Relaxed point defects in BaW3Ta3N9 (P31m)

Each is one defect in a periodic cell, named by the atoms that it adds and removes. Nearby atoms may have rearranged, and its site needn't be the most stable one. Unless it was free, the lattice is the bulk crystal's, which may come from another functional.

One interstitial He atom (Ba3HeN27Ta9W9, net moment 3.5 μB), relaxed in r2SCAN with the lattice free:
49
Lattice="7.6585 4.4216 0 -15.317 0 0 -25.5284 0 9.5842" pbc="T T T"
N -13.609 0 0.069
N -3.399 0.001 0.064
N -11.066 1.477 0.064
N -5.959 1.479 0.069
N -0.853 1.479 0.066
N -8.511 2.943 0.064
N -3.407 2.943 0.069
N 1.699 2.943 0.066
N -0.845 4.421 0.066
W -6.812 0 1.442
W -14.464 1.477 1.442
W -9.359 1.477 1.437
W -4.253 1.478 1.44
W -11.911 2.945 1.437
W -6.805 2.944 1.44
W -1.7 2.944 1.442
W -9.364 4.421 1.437
W -4.259 4.421 1.44
N -18.725 0 2.597
N -8.519 0.003 2.597
N -16.166 1.464 2.597
N -11.06 1.47 2.597
N -5.953 1.47 2.603
N -13.608 2.955 2.597
N -8.507 2.952 2.597
N -3.402 2.953 2.603
N -5.962 4.421 2.603
Ba -25.546 0.014 4.72
Ba -20.401 0.008 4.72
Ba -7.662 4.399 4.72
He -15.317 2.948 4.801
N -23.857 0.001 6.997
N -18.746 0.002 6.992
N -16.154 1.447 6.997
N -26.368 1.451 6.992
N -21.26 1.452 6.99
N -23.812 2.969 6.992
N -18.709 2.97 6.99
N -13.599 2.973 6.997
N -21.299 4.421 6.99
Ta -27.26 0.001 8.091
Ta -22.157 0 8.094
Ta -29.767 1.502 8.094
Ta -24.663 1.504 8.096
Ta -19.556 1.499 8.091
Ta -27.211 2.92 8.096
Ta -22.111 2.922 8.091
Ta -17.003 2.92 8.094
Ta -24.711 4.419 8.096
